Relaxed structures from a DFT study of MeCHO adsorbed on TiN(111), with a full layer of O in the places of the next N, and H on one O in three

They can include metastable forms and reference structures, such as a clean host or a free molecule. Learned potentials proposed many of the starting structures, and made any amorphous part.

A slab (C2H8N36O25Ti48), relaxed in r2SCAN+rVV10 with the first 48 atoms held:
119
Lattice="10.3475 0 0 -5.1737 8.9612 0 0 0 31" pbc="T T F"
O 1.725 0 5
O 6.898 0 5
O -0.862 1.494 5
O 4.311 1.494 5
O 1.725 2.987 5
O 6.898 2.987 5
O -0.862 4.481 5
O 4.311 4.481 5
O -3.449 5.974 5
O 1.725 5.974 5
O -0.862 7.468 5
O 4.311 7.468 5
Ti 3.449 0 5.95
Ti 8.623 0 5.95
Ti 0.862 1.494 5.95
Ti 6.036 1.494 5.95
Ti -1.725 2.987 5.95
Ti 3.449 2.987 5.95
Ti 0.862 4.481 5.95
Ti 6.036 4.481 5.95
Ti -1.725 5.974 5.95
Ti 3.449 5.974 5.95
Ti -4.311 7.468 5.95
Ti 0.862 7.468 5.95
N 0 0 7.17
N 5.174 0 7.17
N 2.587 1.494 7.17
N 7.761 1.494 7.17
N 0 2.987 7.17
N 5.174 2.987 7.17
N -2.587 4.481 7.17
N 2.587 4.481 7.17
N 0 5.974 7.17
N 5.174 5.974 7.17
N -2.587 7.468 7.17
N 2.587 7.468 7.17
Ti 1.725 0 8.389
Ti 6.898 0 8.389
Ti -0.862 1.494 8.389
Ti 4.311 1.494 8.389
Ti 1.725 2.987 8.389
Ti 6.898 2.987 8.389
Ti -0.862 4.481 8.389
Ti 4.311 4.481 8.389
Ti -3.449 5.974 8.389
Ti 1.725 5.974 8.389
Ti -0.862 7.468 8.389
Ti 4.311 7.468 8.389
N 0.861 1.497 9.616
N 6.033 1.497 9.616
N -1.719 2.988 9.616
N 3.453 2.987 9.616
N 0.86 4.477 9.615
N 6.035 4.478 9.613
N -1.726 5.978 9.616
N 3.447 5.979 9.615
N -4.307 7.468 9.615
N 0.865 7.468 9.616
N -1.727 8.958 9.614
N 3.446 8.958 9.613
Ti 2.586 1.494 10.839
Ti 7.759 1.494 10.838
Ti 2.588 4.48 10.84
Ti 7.761 4.478 10.838
Ti -0.003 5.973 10.841
Ti 5.17 5.973 10.835
Ti -0.002 8.96 10.839
Ti 5.172 8.959 10.836
Ti 0.003 2.989 10.857
Ti 5.177 2.991 10.856
Ti -2.585 7.469 10.857
Ti 2.587 7.47 10.856
N -0.857 1.503 12.068
N 4.314 1.498 12.07
N 1.711 2.988 12.071
N 6.886 2.986 12.067
N -0.857 4.472 12.073
N 4.316 4.469 12.068
N -3.443 5.98 12.064
N 1.729 5.983 12.069
N -0.876 7.469 12.072
N 4.298 7.468 12.068
N 1.732 8.95 12.068
N -3.441 8.953 12.067
Ti 6.077 1.424 13.245
Ti 3.368 2.986 13.248
Ti 6.075 4.548 13.243
Ti 3.492 5.907 13.246
Ti 5.968 7.474 13.242
Ti 3.486 0.059 13.276
Ti 8.666 0.072 13.256
Ti 0.904 1.422 13.252
Ti 8.541 2.992 13.251
Ti 0.906 4.552 13.259
Ti -1.685 5.917 13.262
Ti 0.781 7.469 13.25
O 5.176 0.001 14.271
O 2.585 1.493 14.271
O 7.759 1.491 14.271
O 2.591 4.48 14.279
O 7.754 4.481 14.279
O 0.002 5.97 14.273
O 5.177 5.971 14.277
O 5.171 8.957 14.267
O -0.001 2.983 14.384
O 5.172 2.981 14.386
O -2.591 7.464 14.371
O 2.586 7.467 14.385
H 5.16 2.921 15.346
H 0.001 2.966 15.346
H -2.753 7.431 15.349
H 2.567 7.481 15.347
H 6.684 5.242 16.266
H 4.212 5.366 16.727
C 6.19 6.087 16.781
O -3.638 7.187 16.776
C 4.904 5.785 17.466
H 4.482 6.677 17.925
H 5.064 5.011 18.223

A slab (C2H8N36O25Ti48), relaxed in r2SCAN+rVV10 with the first 48 atoms held:
119
Lattice="10.3475 0 0 -5.1737 8.9612 0 0 0 31" pbc="T T F"
O 1.725 0 5
O 6.898 0 5
O -0.862 1.494 5
O 4.311 1.494 5
O 1.725 2.987 5
O 6.898 2.987 5
O -0.862 4.481 5
O 4.311 4.481 5
O -3.449 5.974 5
O 1.725 5.974 5
O -0.862 7.468 5
O 4.311 7.468 5
Ti 3.449 0 5.95
Ti 8.623 0 5.95
Ti 0.862 1.494 5.95
Ti 6.036 1.494 5.95
Ti -1.725 2.987 5.95
Ti 3.449 2.987 5.95
Ti 0.862 4.481 5.95
Ti 6.036 4.481 5.95
Ti -1.725 5.974 5.95
Ti 3.449 5.974 5.95
Ti -4.311 7.468 5.95
Ti 0.862 7.468 5.95
N 0 0 7.17
N 5.174 0 7.17
N 2.587 1.494 7.17
N 7.761 1.494 7.17
N 0 2.987 7.17
N 5.174 2.987 7.17
N -2.587 4.481 7.17
N 2.587 4.481 7.17
N 0 5.974 7.17
N 5.174 5.974 7.17
N -2.587 7.468 7.17
N 2.587 7.468 7.17
Ti 1.725 0 8.389
Ti 6.898 0 8.389
Ti -0.862 1.494 8.389
Ti 4.311 1.494 8.389
Ti 1.725 2.987 8.389
Ti 6.898 2.987 8.389
Ti -0.862 4.481 8.389
Ti 4.311 4.481 8.389
Ti -3.449 5.974 8.389
Ti 1.725 5.974 8.389
Ti -0.862 7.468 8.389
Ti 4.311 7.468 8.389
N 0.861 1.498 9.615
N 6.034 1.498 9.616
N -1.721 2.989 9.617
N 3.454 2.987 9.616
N 0.86 4.477 9.614
N 6.034 4.478 9.614
N -1.727 5.978 9.616
N 3.447 5.978 9.615
N -4.308 7.468 9.615
N 0.865 7.468 9.616
N -1.726 8.958 9.613
N 3.446 8.958 9.613
Ti 5.173 0 10.839
Ti 10.344 0.001 10.836
Ti 2.586 1.494 10.838
Ti 7.76 1.493 10.84
Ti 2.587 4.48 10.837
Ti 7.76 4.48 10.842
Ti -0.002 5.973 10.839
Ti 5.17 5.974 10.837
Ti 0.002 2.987 10.856
Ti 5.177 2.99 10.857
Ti -2.585 7.469 10.857
Ti 2.587 7.469 10.856
N -0.857 1.503 12.069
N 4.316 1.5 12.07
N 1.712 2.987 12.069
N 6.885 2.987 12.072
N -0.859 4.474 12.074
N 4.319 4.469 12.07
N -3.441 5.978 12.067
N 1.73 5.982 12.066
N -0.877 7.467 12.071
N 4.297 7.467 12.066
N -3.441 8.954 12.064
N 1.731 8.951 12.068
Ti 3.368 2.985 13.249
Ti 3.491 5.904 13.249
Ti 0.782 7.468 13.244
Ti 5.973 7.466 13.23
Ti 3.488 0.06 13.268
Ti 8.665 0.069 13.251
Ti 0.904 1.422 13.25
Ti 6.078 1.423 13.251
Ti 8.542 2.987 13.252
Ti 0.904 4.552 13.253
Ti 6.077 4.553 13.26
Ti -1.687 5.915 13.274
O 2.583 1.49 14.27
O 7.763 1.486 14.279
O 2.585 4.479 14.272
O 7.758 4.476 14.275
O 0.004 5.97 14.272
O 5.171 5.976 14.275
O 0.001 8.959 14.269
O 5.172 8.957 14.277
O 0.001 2.985 14.386
O 5.171 2.982 14.384
O -2.593 7.468 14.371
O 2.583 7.463 14.387
H 0.012 3.007 15.347
H 5.162 2.966 15.347
H 2.517 7.442 15.346
H -2.719 7.576 15.348
H 5.246 7.259 16.277
H 9.335 0.534 16.713
C -4.609 8.106 16.789
O -3.396 8.197 16.784
C 10.014 0.119 17.466
H 0.235 0.914 17.945
H 4.219 8.562 18.202

A slab (C2H8N36O25Ti48), relaxed in r2SCAN+rVV10 with the first 48 atoms held:
119
Lattice="10.3475 0 0 -5.1737 8.9612 0 0 0 31" pbc="T T F"
O 1.725 0 5
O 6.898 0 5
O -0.862 1.494 5
O 4.311 1.494 5
O 1.725 2.987 5
O 6.898 2.987 5
O -0.862 4.481 5
O 4.311 4.481 5
O -3.449 5.974 5
O 1.725 5.974 5
O -0.862 7.468 5
O 4.311 7.468 5
Ti 3.449 0 5.95
Ti 8.623 0 5.95
Ti 0.862 1.494 5.95
Ti 6.036 1.494 5.95
Ti -1.725 2.987 5.95
Ti 3.449 2.987 5.95
Ti 0.862 4.481 5.95
Ti 6.036 4.481 5.95
Ti -1.725 5.974 5.95
Ti 3.449 5.974 5.95
Ti -4.311 7.468 5.95
Ti 0.862 7.468 5.95
N 0 0 7.17
N 5.174 0 7.17
N 2.587 1.494 7.17
N 7.761 1.494 7.17
N 0 2.987 7.17
N 5.174 2.987 7.17
N -2.587 4.481 7.17
N 2.587 4.481 7.17
N 0 5.974 7.17
N 5.174 5.974 7.17
N -2.587 7.468 7.17
N 2.587 7.468 7.17
Ti 1.725 0 8.389
Ti 6.898 0 8.389
Ti -0.862 1.494 8.389
Ti 4.311 1.494 8.389
Ti 1.725 2.987 8.389
Ti 6.898 2.987 8.389
Ti -0.862 4.481 8.389
Ti 4.311 4.481 8.389
Ti -3.449 5.974 8.389
Ti 1.725 5.974 8.389
Ti -0.862 7.468 8.389
Ti 4.311 7.468 8.389
N 0.861 1.497 9.616
N 6.035 1.498 9.615
N -1.72 2.987 9.616
N 3.454 2.988 9.615
N 0.86 4.477 9.614
N 6.034 4.478 9.614
N -1.726 5.978 9.615
N 3.447 5.979 9.616
N -4.308 7.469 9.616
N 0.866 7.468 9.615
N -1.726 8.958 9.613
N 3.448 8.957 9.615
Ti 0.001 -0.001 10.842
Ti 5.176 0.002 10.836
Ti 2.587 1.494 10.838
Ti 7.76 1.492 10.839
Ti -2.586 4.479 10.838
Ti 2.587 4.479 10.837
Ti 0 5.974 10.838
Ti 5.173 5.975 10.838
Ti 0.001 2.987 10.857
Ti 5.175 2.99 10.855
Ti -2.586 7.47 10.857
Ti 2.586 7.47 10.857
N -0.858 1.502 12.071
N 4.316 1.503 12.065
N 1.711 2.987 12.07
N 6.885 2.987 12.068
N -0.857 4.471 12.071
N 4.317 4.469 12.068
N -3.445 5.985 12.069
N 1.729 5.982 12.068
N -0.872 7.464 12.064
N 4.303 7.468 12.074
N -3.448 8.949 12.068
N 1.732 8.95 12.07
Ti 3.478 0.056 13.236
Ti 6.074 1.424 13.245
Ti 3.367 2.986 13.249
Ti 3.49 5.904 13.246
Ti 0.779 7.468 13.249
Ti 8.663 0.071 13.258
Ti 0.905 1.423 13.253
Ti 8.541 2.986 13.251
Ti 0.901 4.553 13.257
Ti 6.077 4.552 13.251
Ti -1.691 5.912 13.261
Ti 5.966 7.467 13.273
O 2.59 1.489 14.275
O 7.753 1.489 14.279
O 2.585 4.477 14.271
O 7.757 4.475 14.269
O -0.001 5.973 14.27
O 5.168 5.967 14.271
O -0.004 8.959 14.277
O 5.17 8.96 14.275
O -0.003 2.985 14.384
O 5.172 2.987 14.387
O -2.585 7.466 14.369
O 2.584 7.462 14.385
H -0.013 2.99 15.346
H 5.187 3.043 15.347
H 2.597 7.43 15.347
H -2.431 7.51 15.348
H 3.671 0.758 16.29
H 6.148 0.569 16.72
O -1.557 7.769 16.783
C -1.02 8.861 16.793
C 5.452 0.174 17.467
H 0.681 8.236 17.928
H 5.318 0.957 18.22

A slab (C2H8N36O25Ti48), relaxed in rev-vdW-DF2 with the first 48 atoms held:
119
Lattice="10.362 0 0 -5.181 8.9737 0 0 0 31.0434" pbc="T T F"
O 1.727 0 5.007
O 6.908 0 5.007
O -0.863 1.496 5.007
O 4.317 1.496 5.007
O 1.727 2.991 5.007
O 6.908 2.991 5.007
O -0.863 4.487 5.007
O 4.317 4.487 5.007
O -3.454 5.982 5.007
O 1.727 5.982 5.007
O -0.863 7.479 5.007
O 4.317 7.479 5.007
Ti 3.454 0 5.958
Ti 8.635 0 5.958
Ti 0.863 1.496 5.958
Ti 6.045 1.496 5.958
Ti -1.727 2.991 5.958
Ti 3.454 2.991 5.958
Ti 0.863 4.487 5.958
Ti 6.045 4.487 5.958
Ti -1.727 5.982 5.958
Ti 3.454 5.982 5.958
Ti -4.317 7.479 5.958
Ti 0.863 7.479 5.958
N 0 0 7.18
N 5.181 0 7.18
N 2.591 1.496 7.18
N 7.772 1.496 7.18
N 0 2.991 7.18
N 5.181 2.991 7.18
N -2.591 4.487 7.18
N 2.591 4.487 7.18
N 0 5.982 7.18
N 5.181 5.982 7.18
N -2.591 7.479 7.18
N 2.591 7.479 7.18
Ti 1.727 0 8.401
Ti 6.908 0 8.401
Ti -0.863 1.496 8.401
Ti 4.317 1.496 8.401
Ti 1.727 2.991 8.401
Ti 6.908 2.991 8.401
Ti -0.863 4.487 8.401
Ti 4.317 4.487 8.401
Ti -3.454 5.982 8.401
Ti 1.727 5.982 8.401
Ti -0.863 7.479 8.401
Ti 4.317 7.479 8.401
N 0.862 1.5 9.629
N 6.042 1.5 9.629
N -1.722 2.992 9.629
N 3.458 2.992 9.629
N 0.862 4.484 9.628
N 6.043 4.484 9.627
N -1.728 5.986 9.629
N 3.452 5.987 9.629
N -4.313 7.479 9.629
N 0.867 7.479 9.629
N -1.729 8.97 9.627
N 3.451 8.97 9.627
Ti 5.18 -0.001 10.853
Ti 2.59 1.496 10.853
Ti 7.771 1.497 10.853
Ti 0.003 2.993 10.872
Ti 5.184 2.996 10.871
Ti -2.589 4.485 10.852
Ti 2.592 4.487 10.855
Ti -0.002 5.981 10.855
Ti 5.178 5.982 10.851
Ti -2.589 7.48 10.872
Ti 2.591 7.48 10.871
Ti 5.18 8.972 10.851
N -0.858 1.506 12.083
N 4.32 1.501 12.084
N 1.714 2.992 12.085
N 6.897 2.991 12.082
N -0.858 4.478 12.088
N 4.323 4.476 12.083
N -3.448 5.989 12.079
N 1.733 5.992 12.084
N -0.876 7.48 12.085
N 4.305 7.479 12.083
N -3.446 8.966 12.081
N 1.735 8.962 12.083
Ti 3.49 0.059 13.291
Ti 8.679 0.072 13.273
Ti 0.905 1.425 13.269
Ti 6.085 1.426 13.261
Ti 3.374 2.99 13.265
Ti 8.554 2.995 13.268
Ti 0.907 4.559 13.276
Ti 6.083 4.556 13.261
Ti -1.688 5.927 13.276
Ti 3.498 5.915 13.267
Ti 0.784 7.479 13.267
Ti 5.978 7.483 13.26
O 5.183 0.001 14.297
O 2.589 1.495 14.297
O 7.77 1.493 14.297
O 2.594 4.486 14.304
O 7.766 4.487 14.305
O 0.002 5.979 14.299
O 5.186 5.98 14.307
O 5.179 8.97 14.294
O -0.001 2.988 14.409
O 5.179 2.984 14.409
O -2.592 7.477 14.393
O 2.59 7.478 14.409
H 5.164 2.922 15.379
H 0.004 2.971 15.381
H -2.732 7.45 15.388
H 2.57 7.494 15.382
H 6.803 5.256 16.282
C 6.342 6.076 16.877
O -3.526 7.198 16.854
H 4.356 5.366 16.974
C 5.131 5.726 17.674
H 4.761 6.586 18.243
H 5.359 4.886 18.351

A slab (C2H8N36O25Ti48), relaxed in vdW-DF2 with the first 48 atoms held:
119
Lattice="10.6041 0 0 -5.3021 9.1834 0 0 0 31.7688" pbc="T T F"
O 1.768 0 5.124
O 7.069 0 5.124
O -0.883 1.531 5.124
O 4.418 1.531 5.124
O 1.768 3.061 5.124
O 7.069 3.061 5.124
O -0.883 4.592 5.124
O 4.418 4.592 5.124
O -3.535 6.122 5.124
O 1.768 6.122 5.124
O -0.883 7.653 5.124
O 4.418 7.653 5.124
Ti 3.534 0 6.098
Ti 8.837 0 6.098
Ti 0.883 1.531 6.098
Ti 6.186 1.531 6.098
Ti -1.768 3.061 6.098
Ti 3.534 3.061 6.098
Ti 0.883 4.592 6.098
Ti 6.186 4.592 6.098
Ti -1.768 6.122 6.098
Ti 3.534 6.122 6.098
Ti -4.418 7.653 6.098
Ti 0.883 7.653 6.098
N 0 0 7.348
N 5.302 0 7.348
N 2.651 1.531 7.348
N 7.953 1.531 7.348
N 0 3.061 7.348
N 5.302 3.061 7.348
N -2.651 4.592 7.348
N 2.651 4.592 7.348
N 0 6.122 7.348
N 5.302 6.122 7.348
N -2.651 7.653 7.348
N 2.651 7.653 7.348
Ti 1.768 0 8.597
Ti 7.069 0 8.597
Ti -0.883 1.531 8.597
Ti 4.418 1.531 8.597
Ti 1.768 3.061 8.597
Ti 7.069 3.061 8.597
Ti -0.883 4.592 8.597
Ti 4.418 4.592 8.597
Ti -3.535 6.122 8.597
Ti 1.768 6.122 8.597
Ti -0.883 7.653 8.597
Ti 4.418 7.653 8.597
N 6.184 4.588 9.85
N 0.882 1.535 9.853
N 6.183 1.535 9.852
N -1.762 3.062 9.853
N 3.539 3.062 9.853
N 0.881 4.588 9.852
N -1.769 6.127 9.852
N 3.532 6.128 9.852
N -4.413 7.654 9.852
N 0.888 7.653 9.853
N -1.77 9.179 9.851
N 3.532 9.179 9.85
Ti 2.65 1.53 11.099
Ti 7.952 1.532 11.097
Ti 0.003 3.063 11.131
Ti 5.305 3.066 11.13
Ti -2.65 4.59 11.097
Ti 2.652 4.591 11.099
Ti -0.003 6.12 11.1
Ti 5.299 6.122 11.095
Ti -2.649 7.655 11.132
Ti 2.651 7.656 11.131
Ti -0.002 9.182 11.098
Ti 5.3 9.181 11.096
N -0.879 1.538 12.365
N 4.421 1.535 12.365
N 1.756 3.062 12.367
N 7.059 3.06 12.364
N -0.879 4.584 12.369
N 4.423 4.582 12.364
N -3.53 6.128 12.36
N 1.772 6.129 12.366
N -0.895 7.654 12.368
N 4.407 7.653 12.365
N -3.528 9.177 12.364
N 1.774 9.174 12.365
Ti 3.579 0.072 13.604
Ti 8.886 0.084 13.587
Ti 0.931 1.449 13.581
Ti 6.233 1.451 13.573
Ti 3.442 3.061 13.577
Ti 8.743 3.068 13.58
Ti 0.934 4.675 13.589
Ti 6.231 4.672 13.572
Ti 3.586 6.045 13.577
Ti -1.72 6.053 13.589
Ti 0.791 7.654 13.579
Ti 6.105 7.658 13.573
O 5.304 0.001 14.607
O 2.65 1.53 14.607
O 7.952 1.529 14.606
O 2.655 4.591 14.612
O 7.947 4.593 14.615
O 0.002 6.119 14.608
O 5.305 6.118 14.613
O 5.299 9.18 14.603
O 0 3.058 14.723
O 5.301 3.055 14.723
O -2.652 7.652 14.71
O 2.651 7.653 14.724
H 0.003 3.044 15.693
H 5.29 3.006 15.691
H -2.756 7.622 15.692
H 2.636 7.664 15.693
H 6.924 5.336 16.781
H 4.434 5.479 17.259
C 6.436 6.183 17.298
O -3.651 7.294 17.276
C 5.14 5.874 17.998
H 4.729 6.762 18.477
H 5.299 5.086 18.742
